Relaxed structures from a DFT study of S on O's site at the I1 stacking fault on (0001) in ZnO (P63mc)

They can include metastable forms and reference structures, such as a clean host or a free molecule. Learned potentials proposed many of the starting structures, and made any amorphous part.

A guest at one site (O107SZn108), relaxed in r2SCAN:
216
Lattice="9.7068 -5.6042 0 0 11.2085 0 -1.6178 0.934 23.4646" pbc="T T T"
O 4.854 -2.803 1.954
O 8.008 -2.817 1.971
O 3.288 -0.064 1.971
O 6.497 -0.016 1.971
S 1.618 2.801 1.952
O 4.934 2.787 1.971
O 8.089 2.801 1.954
O 6.446 5.589 1.971
O -0.028 5.68 1.97
O 3.264 5.68 1.971
O 1.618 8.435 1.971
O -0.052 11.144 1.971
Zn 4.907 -0.968 2.612
Zn 8.119 -0.952 2.597
Zn 1.618 -0.901 2.598
Zn 6.527 1.838 2.612
Zn 8.036 4.636 2.612
Zn 4.824 4.652 2.597
Zn 6.416 7.442 2.612
Zn -0.002 7.534 2.612
Zn 3.238 7.534 2.612
Zn 9.496 -3.858 2.698
Zn 3.446 1.746 2.698
Zn 1.618 4.912 2.698
O 1.618 -0.929 4.582
O 4.863 -0.941 4.591
O 8.094 -0.938 4.582
O 6.482 1.862 4.591
O 4.849 4.667 4.582
O 8.079 4.663 4.591
O -0.001 7.483 4.591
O 3.237 7.483 4.591
O 6.461 7.467 4.591
O -0.042 1.843 4.655
O 3.277 1.843 4.655
O 1.618 4.718 4.655
Zn 4.854 -2.803 5.232
Zn 8.061 -2.791 5.246
Zn 3.24 -0.031 5.246
Zn 6.477 -0.004 5.219
Zn 1.618 2.802 5.166
Zn 4.882 2.813 5.245
Zn 8.089 2.801 5.232
Zn -0.024 5.623 5.246
Zn 3.26 5.623 5.245
Zn 6.466 5.601 5.219
Zn 1.618 8.412 5.219
Zn -0.004 11.178 5.245
O 4.853 -2.802 7.204
O 8.079 -2.798 7.215
O 3.236 -0.011 7.215
O 6.472 -0.001 7.195
O 1.617 2.802 7.163
O 4.863 2.806 7.215
O 8.089 2.802 7.204
O -0.009 5.61 7.215
O 3.244 5.61 7.215
O 6.47 5.604 7.195
O 1.617 8.407 7.195
O -0.001 11.198 7.215
Zn 4.86 -0.935 7.834
Zn 8.085 -0.932 7.84
Zn 0.006 1.871 7.807
Zn 3.229 1.871 7.806
Zn 6.475 1.862 7.834
Zn 1.617 4.663 7.807
Zn 4.857 4.673 7.839
Zn 8.082 4.669 7.834
Zn 0.002 7.478 7.834
Zn 3.233 7.478 7.834
Zn 6.467 7.467 7.834
Zn 1.617 10.269 7.839
O 4.856 -0.933 9.806
O 8.088 -0.933 9.811
O 0.001 1.869 9.788
O 3.233 1.87 9.787
O 6.472 1.866 9.806
O 1.617 4.669 9.788
O 4.854 4.672 9.81
O 8.086 4.67 9.806
O 0.001 7.474 9.806
O 3.235 7.475 9.806
O 6.47 7.471 9.806
O 1.617 10.274 9.81
Zn 4.854 -2.801 10.432
Zn 8.093 -2.805 10.426
Zn -0.002 0.005 10.425
Zn 3.236 0.005 10.423
Zn 6.472 0 10.438
Zn 1.617 2.803 10.42
Zn 4.849 2.799 10.423
Zn 8.089 2.802 10.432
Zn 0.005 5.603 10.426
Zn 3.23 5.603 10.425
Zn 6.471 5.604 10.436
Zn 1.618 8.407 10.436
O 4.853 -2.801 12.41
O 8.09 -2.803 12.407
O -0.001 0.003 12.405
O 3.235 0.002 12.403
O 6.472 0 12.415
O 1.617 2.803 12.401
O 4.851 2.802 12.403
O 8.088 2.802 12.41
O 0.001 5.604 12.407
O 3.232 5.604 12.405
O 6.471 5.604 12.413
O 1.618 8.407 12.413
Zn 8.088 -4.669 13.036
Zn 3.236 -1.864 13.032
Zn 6.473 -1.87 13.036
Zn 1.618 0.936 13.031
Zn 4.852 0.935 13.031
Zn 8.092 0.934 13.036
Zn 0.001 3.736 13.034
Zn 3.234 3.736 13.031
Zn 6.468 3.734 13.032
Zn 1.617 6.539 13.036
Zn 4.851 6.538 13.03
Zn -0.001 9.343 13.03
O 8.087 -4.67 15.01
O 3.235 -1.866 15.006
O 6.47 -1.87 15.01
O 1.619 0.935 15.006
O 4.851 0.936 15.003
O 8.09 0.936 15.01
O 0 3.736 15.011
O 3.235 3.735 15.006
O 6.47 3.736 15.006
O 1.616 6.54 15.01
O 4.853 6.539 15.003
O -0.001 9.341 15.003
Zn 8.088 -2.802 15.636
Zn 3.237 0 15.633
Zn 6.468 0.002 15.625
Zn 1.619 2.802 15.634
Zn 4.855 2.801 15.633
Zn 8.089 2.806 15.633
Zn 0 5.605 15.636
Zn 3.237 5.605 15.626
Zn 6.467 5.603 15.632
Zn 1.617 8.411 15.632
Zn 4.85 8.405 15.633
Zn 0 11.207 15.626
O 8.086 -2.803 17.613
O 3.242 -0.002 17.606
O 6.466 0.003 17.598
O 1.621 2.801 17.611
O 4.859 2.798 17.606
O 8.089 2.81 17.606
O 0 5.608 17.613
O 3.24 5.607 17.599
O 6.464 5.601 17.606
O 1.617 8.415 17.606
O 4.847 8.402 17.606
O 0 11.204 17.599
Zn 3.235 -1.867 18.242
Zn 6.46 -1.863 18.219
Zn 1.619 0.923 18.22
Zn 4.854 0.934 18.244
Zn 8.079 0.941 18.219
Zn 0 3.736 18.226
Zn 3.246 3.741 18.22
Zn 6.471 3.737 18.242
Zn 1.627 6.546 18.219
Zn 4.852 6.538 18.243
Zn 8.088 6.527 18.22
Zn 0 9.342 18.243
O 3.235 -1.868 20.217
O 6.451 -1.857 20.192
O 1.618 0.911 20.193
O 4.853 0.934 20.218
O 8.069 0.946 20.192
O 0 3.736 20.21
O 3.256 3.747 20.193
O 6.471 3.736 20.217
O 4.853 6.538 20.218
O 8.088 6.515 20.192
O 1.638 6.55 20.192
O 0 9.341 20.218
Zn 8.06 -2.819 20.766
Zn 3.238 -0.002 20.847
Zn 1.646 2.786 20.767
Zn 4.856 2.801 20.847
Zn 8.088 2.805 20.847
Zn 0 5.637 20.766
Zn 6.469 5.603 20.847
Zn 1.618 8.409 20.847
Zn 4.851 8.405 20.847
Zn 0 0.001 20.852
Zn 6.472 0 20.852
Zn 3.235 5.604 20.852
O 8.047 -2.827 22.734
O 1.66 2.777 22.734
O 0 5.652 22.734
O 0 0.017 22.831
O 3.245 0 22.822
O 6.487 -0.009 22.831
O 4.858 2.794 22.822
O 8.094 2.81 22.822
O 3.22 5.595 22.831
O 6.462 5.604 22.822
O 1.613 8.414 22.822
O 4.849 8.398 22.822
Zn 0 3.736 23.162
Zn 3.236 -1.869 23.443
Zn 6.471 3.736 23.443
Zn 8.078 -4.66 23.455
Zn 6.475 -1.883 23.454
Zn 1.628 0.944 23.455
Zn 4.865 0.927 23.455
Zn 3.232 3.721 23.455
Zn -1.603 6.542 23.454
Zn 1.603 6.542 23.455
Zn 4.842 6.531 23.455
Zn 0 9.353 23.455

A guest at one site (O107SZn108), relaxed in r2SCAN:
216
Lattice="9.7068 -5.6042 0 0 11.2085 0 -1.6178 0.934 23.4646" pbc="T T T"
Zn 8.034 -2.773 0.006
Zn 9.653 0.033 0.006
Zn 8.144 2.832 0.006
Zn 6.524 5.637 0.006
Zn 1.615 8.344 0.006
Zn 4.855 8.344 0.006
Zn 3.235 -0.242 0.092
Zn 1.407 2.923 0.091
Zn 5.063 2.923 0.092
O 8.078 -2.797 1.985
O 0.005 0.003 1.975
O 3.235 -0.048 2.048
O 6.466 0.003 1.976
O 1.576 2.826 2.048
O 4.895 2.826 2.048
O 8.099 2.807 1.985
O -0.01 5.611 1.984
O 3.235 5.599 1.975
O 6.481 5.611 1.985
O 1.617 8.395 1.985
O 4.854 8.395 1.985
Zn 6.471 -3.736 2.625
Zn 4.877 -0.953 2.639
Zn 8.083 -0.931 2.613
Zn -0.029 1.857 2.639
Zn 3.235 1.868 2.559
Zn 6.499 1.857 2.639
Zn 1.613 4.701 2.639
Zn 4.857 4.701 2.639
Zn 8.094 4.674 2.613
Zn 0 7.472 2.625
Zn 3.235 7.466 2.613
Zn 1.593 10.255 2.639
O 6.471 -3.736 4.597
O 4.862 -0.94 4.609
O 8.088 -0.933 4.589
O -0.009 1.864 4.608
O 3.235 1.869 4.556
O 6.48 1.864 4.609
O 1.617 4.68 4.608
O 4.854 4.681 4.609
O 8.09 4.671 4.589
O 0 7.472 4.597
O 3.235 7.472 4.589
O 1.609 10.269 4.609
Zn 8.085 -2.797 5.227
Zn 3.235 0.008 5.199
Zn 6.475 -0.002 5.232
Zn 1.624 2.799 5.201
Zn 4.847 2.799 5.199
Zn 8.093 2.807 5.227
Zn -0.006 5.605 5.227
Zn 3.235 5.609 5.233
Zn 6.478 5.605 5.227
Zn 1.62 8.4 5.227
Zn 4.851 8.4 5.227
Zn -0.004 11.207 5.233
O 8.088 -2.8 7.2
O -0.001 0.001 7.204
O 3.235 0.003 7.18
O 6.472 -0.001 7.204
O 1.619 2.801 7.182
O 4.851 2.801 7.18
O 8.09 2.804 7.199
O -0.002 5.604 7.2
O 3.235 5.605 7.204
O 6.473 5.605 7.2
O 1.619 8.404 7.2
O 4.852 8.404 7.199
Zn 6.471 -3.736 7.825
Zn 1.622 -0.932 7.815
Zn 4.848 -0.932 7.815
Zn 8.089 -0.934 7.828
Zn 0.004 1.872 7.819
Zn 3.235 1.868 7.813
Zn 6.467 1.872 7.815
Zn 1.616 4.665 7.819
Zn 4.854 4.665 7.815
Zn 8.09 4.671 7.828
Zn 0 7.472 7.825
Zn 3.235 7.472 7.828
O 6.472 -3.735 9.797
O 1.619 -0.932 9.79
O 4.851 -0.933 9.79
O 8.09 -0.934 9.8
O 0.002 1.87 9.794
O 3.235 1.869 9.789
O 6.469 1.87 9.79
O 1.618 4.668 9.794
O 4.853 4.669 9.79
O 8.09 4.67 9.8
O 0 7.472 9.797
O 3.236 7.472 9.8
Zn 4.854 -2.8 10.421
Zn 8.09 -2.803 10.424
Zn 0.002 0.001 10.42
Zn 3.235 0.001 10.42
Zn 6.469 0.001 10.415
Zn 1.619 2.802 10.424
Zn 4.852 2.802 10.42
Zn 8.087 2.801 10.421
Zn 0.001 5.604 10.424
Zn 3.236 5.602 10.42
Zn 6.469 5.604 10.418
Zn 1.617 8.409 10.418
O 4.853 -2.801 12.399
O 8.089 -2.801 12.403
O 0.001 -0.001 12.401
O 3.234 -0.001 12.4
O 6.472 0 12.393
O 1.618 2.802 12.405
O 4.853 2.803 12.4
O 8.088 2.801 12.399
O -0.001 5.604 12.403
O 3.237 5.604 12.401
O 6.469 5.603 12.396
O 1.617 8.409 12.396
Zn 6.469 -1.865 13.026
Zn 1.617 0.932 13.028
Zn 4.855 0.933 13.019
Zn 8.085 0.935 13.026
Zn -0.001 3.737 13.029
Zn 3.237 3.737 13.028
Zn 6.473 3.738 13.026
Zn 1.618 6.542 13.019
Zn 4.856 6.541 13.026
Zn 8.086 6.536 13.019
Zn -0.001 9.337 13.026
Zn 3.235 9.338 13.026
O 6.465 -1.863 14.999
O 1.617 0.93 15.006
O 4.858 0.931 14.991
O 8.081 0.937 14.999
O -0.003 3.738 15.006
O 3.238 3.738 15.006
O 6.477 3.74 14.999
O 1.618 6.544 14.992
O 4.86 6.542 14.999
O 8.084 6.535 14.992
O 0 9.333 14.999
O 3.234 9.333 14.999
Zn 4.853 -2.802 15.636
Zn 8.078 -2.807 15.613
Zn 3.245 -0.007 15.613
Zn 6.47 0 15.637
Zn 1.618 2.802 15.62
Zn 4.864 2.797 15.613
Zn 8.088 2.802 15.636
Zn -0.001 5.616 15.613
Zn 3.236 5.616 15.613
Zn 6.471 5.605 15.637
Zn 1.617 8.406 15.637
Zn -0.01 11.202 15.613
O 4.853 -2.802 17.61
O 8.068 -2.813 17.585
O 3.255 -0.012 17.586
O 6.471 0 17.612
O 1.617 2.802 17.603
O 4.873 2.791 17.586
O 8.088 2.802 17.61
O -0.001 5.628 17.585
O 3.236 5.628 17.586
O 6.471 5.604 17.612
O 1.617 8.406 17.612
O -0.02 11.196 17.586
Zn 8.089 -4.67 18.245
Zn 6.468 -1.867 18.241
Zn 1.617 0.901 18.16
Zn 4.852 0.934 18.246
Zn 8.086 0.936 18.241
Zn 6.473 3.737 18.241
Zn -0.029 3.753 18.159
Zn 3.264 3.753 18.16
Zn 1.617 6.538 18.245
Zn 4.855 6.54 18.241
Zn -0.001 9.338 18.241
Zn 3.236 9.338 18.241
O 1.617 0.885 20.127
O -0.043 3.76 20.127
O 3.277 3.76 20.127
O 8.104 -4.661 20.225
O 6.466 -1.86 20.216
O 4.837 0.943 20.225
O 8.079 0.934 20.216
O 6.475 3.744 20.216
O 1.617 6.52 20.225
O 4.862 6.538 20.216
O 0.004 9.332 20.216
O 3.23 9.332 20.216
Zn 1.617 2.802 20.554
Zn 4.853 -2.802 20.837
Zn 8.092 -2.788 20.848
Zn 0.014 -0.004 20.848
Zn 3.22 -0.004 20.848
Zn 6.459 0.007 20.848
Zn 4.849 2.817 20.848
Zn 8.088 2.802 20.837
Zn -0.011 5.593 20.848
Zn 3.246 5.593 20.848
Zn 6.482 5.611 20.848
Zn 1.617 8.393 20.848
O 4.853 -2.802 22.812
O 8.008 -2.788 22.829
O 3.263 -0.077 22.829
O 6.445 0.015 22.829
S 1.618 2.802 22.809
O 4.934 2.816 22.829
O 8.089 2.802 22.812
O 6.497 5.619 22.829
O -0.053 5.667 22.829
O 3.288 5.667 22.829
O 1.617 8.377 22.829
O -0.029 11.132 22.829
Zn -1.588 0.951 23.455
Zn 4.823 0.951 23.455
Zn 1.617 6.504 23.455
